Relaxed structures: I41md NbP(001) on Pmmn CuTe(001)

7 cells of NbP(001) on 6 of CuTe(001), with [1-20] along [210]; the film is strained by +1.5% and −3.3% in the plane and +1.0% along its normal. The learned potential PET-MAD placed the film on the substrate, for up to three pairs of terminations. DFT then relaxed up to 6 Å on each side of the interface, with the rest of the substrate held and the rest of the film rigid, and the same atoms of each slab alone.

The interface (24 Cu, 35 Nb, 35 P and 24 Te atoms), relaxed in r2SCAN+rVV10:
118
Lattice="6.3897 3.9844 0 -6.3897 7.9688 0 0 0 40.32" pbc="T T F"
Te -1.6 3.971 7.377
Te 1.595 3.971 7.377
Te 4.79 3.971 7.377
Te -4.795 7.956 7.377
Te -1.6 7.956 7.377
Te 1.595 7.956 7.377
Cu 1.599 1.978 9.04
Cu -1.596 5.963 9.04
Cu 1.599 5.963 9.04
Cu 4.794 5.963 9.04
Cu -1.596 9.947 9.04
Cu 1.599 9.947 9.04
Cu 0.006 3.976 9.559
Cu 3.2 3.976 9.559
Cu -3.189 7.96 9.559
Cu 0.006 7.96 9.559
Cu 3.2 7.96 9.559
Cu 0.006 11.945 9.559
Te -0.003 1.985 11.212
Te -3.198 5.969 11.212
Te -0.003 5.969 11.212
Te 3.192 5.969 11.212
Te -3.198 9.953 11.212
Te -0.003 9.953 11.212
Te -1.452 4.048 14.029
Te 4.622 4.09 14.229
Te -1.791 8.115 14.214
Te 1.336 7.789 14.47
Te 1.502 3.709 14.651
Te -4.88 7.638 14.682
Cu -1.667 5.96 15.623
Cu -1.064 2.178 15.734
Cu -2.15 10.11 15.899
Cu 0.923 5.807 16.038
Cu 3.379 7.654 15.967
Cu 1.562 1.702 16.24
Cu 3.287 4.54 16.33
Cu 1.76 9.622 16.321
Cu -3.028 7.869 16.407
Cu 5.875 3.943 16.483
Cu -0.425 8.068 16.452
Cu -0.939 4.212 17.239
Te -0.018 10.127 18.198
Te -0.093 2.025 18.274
Te -3.353 4.384 18.329
Te -0.032 6.292 18.512
Te 2.915 4.378 18.776
Te -3.132 8.193 18.817
Nb 0.449 4.013 20.46
Nb -2.339 5.765 20.532
Nb 2.134 6.761 20.481
Nb -0.665 8.486 20.494
Nb -5.141 7.421 20.643
Nb 4.894 5.097 20.66
Nb 3.077 2.29 20.763
P -1.932 3.421 21.459
P 1.715 9.102 21.46
P 0.801 1.727 21.568
P -0.095 6.248 21.564
P -1.028 10.795 21.56
P 2.604 4.574 21.669
P -2.866 7.956 21.669
Nb -0.119 0.285 23.438
Nb -1.031 4.828 23.403
Nb 3.55 6.013 23.438
Nb -3.787 6.511 23.432
Nb 0.798 7.691 23.405
Nb 1.702 3.126 23.479
Nb -1.939 9.395 23.476
P -0.576 2.565 24.416
P 3.993 3.713 24.421
P -3.312 4.268 24.406
P 1.248 5.426 24.418
P -1.486 7.096 24.413
P -4.23 8.806 24.423
P 0.34 9.956 24.415
Nb 0.794 1.707 26.347
Nb -1.944 3.414 26.347
Nb 2.62 4.553 26.347
Nb -0.119 6.26 26.347
Nb -2.857 7.968 26.347
Nb 1.707 9.106 26.347
Nb -1.031 10.814 26.347
P 3.078 2.276 27.303
P 0.339 3.983 27.303
P 4.903 5.122 27.303
P -2.399 5.691 27.303
P 2.165 6.829 27.303
P -5.138 7.399 27.303
P -0.574 8.537 27.303
Nb -0.57 2.56 29.184
Nb 3.994 3.698 29.184
Nb -3.308 4.268 29.184
Nb 1.256 5.406 29.184
Nb -1.483 7.114 29.184
Nb -4.221 8.821 29.184
Nb 0.343 9.96 29.184
P -0.114 0.283 30.174
P 1.712 3.129 30.174
P -1.027 4.837 30.174
P 3.537 5.975 30.174
P -3.766 6.545 30.174
P 0.799 7.683 30.174
P -1.94 9.391 30.174
Nb 3.082 2.272 32.125
Nb 0.344 3.98 32.125
Nb 4.908 5.118 32.125
Nb -2.395 5.688 32.125
Nb 2.17 6.826 32.125
Nb -5.133 7.395 32.125
Nb -0.569 8.534 32.125
P 0.798 1.703 33.029
P -1.94 3.411 33.029
P 2.624 4.549 33.029
P -0.115 6.257 33.029
P -2.853 7.965 33.029
P 1.711 9.103 33.029
P -1.027 10.811 33.029

The strained slab of I41md NbP(001) alone (35 Nb and 35 P atoms), relaxed in r2SCAN+rVV10:
70
Lattice="6.3897 3.9844 0 -6.3897 7.9688 0 0 0 25.6" pbc="T T F"
Nb 3.016 2.258 6.6
Nb 0.278 3.966 6.6
Nb 4.842 5.104 6.6
Nb -2.46 5.673 6.6
Nb 2.103 6.812 6.6
Nb -5.199 7.381 6.6
Nb -0.635 8.519 6.6
P 0.734 1.689 7.458
P -2.004 3.396 7.458
P 2.56 4.535 7.458
P -0.178 6.242 7.458
P -2.917 7.95 7.458
P 1.647 9.089 7.458
P -1.091 10.796 7.458
Nb -0.178 0.266 9.363
Nb 1.647 3.112 9.363
Nb -1.091 4.82 9.363
Nb 3.473 5.958 9.363
Nb -3.83 6.527 9.363
Nb 0.734 7.666 9.363
Nb -2.004 9.373 9.363
P -0.635 2.543 10.327
P 3.929 3.681 10.327
P -3.373 4.25 10.327
P 1.191 5.389 10.327
P -1.548 7.096 10.327
P -4.286 8.804 10.327
P 0.278 9.942 10.327
Nb 0.734 1.689 12.243
Nb -2.004 3.397 12.243
Nb 2.56 4.535 12.243
Nb -0.179 6.243 12.243
Nb -2.917 7.95 12.243
Nb 1.647 9.089 12.243
Nb -1.091 10.796 12.243
P 3.018 2.258 13.2
P 0.279 3.966 13.2
P 4.843 5.104 13.2
P -2.459 5.673 13.2
P 2.105 6.812 13.2
P -5.198 7.381 13.2
P -0.634 8.519 13.2
Nb -0.63 2.542 15.081
Nb 3.934 3.681 15.081
Nb -3.368 4.25 15.081
Nb 1.196 5.388 15.081
Nb -1.543 7.096 15.081
Nb -4.281 8.804 15.081
Nb 0.283 9.942 15.081
P -0.174 0.266 16.071
P 1.652 3.112 16.071
P -1.087 4.819 16.071
P 3.477 5.958 16.071
P -3.825 6.527 16.071
P 0.739 7.665 16.071
P -2 9.373 16.071
Nb 3.022 2.255 18.022
Nb 0.284 3.962 18.022
Nb 4.848 5.101 18.022
Nb -2.454 5.67 18.022
Nb 2.11 6.808 18.022
Nb -5.193 7.378 18.022
Nb -0.629 8.516 18.022
P 0.738 1.686 18.925
P -2 3.393 18.925
P 2.564 4.532 18.925
P -0.175 6.239 18.925
P -2.913 7.947 18.925
P 1.651 9.085 18.925
P -1.087 10.793 18.925
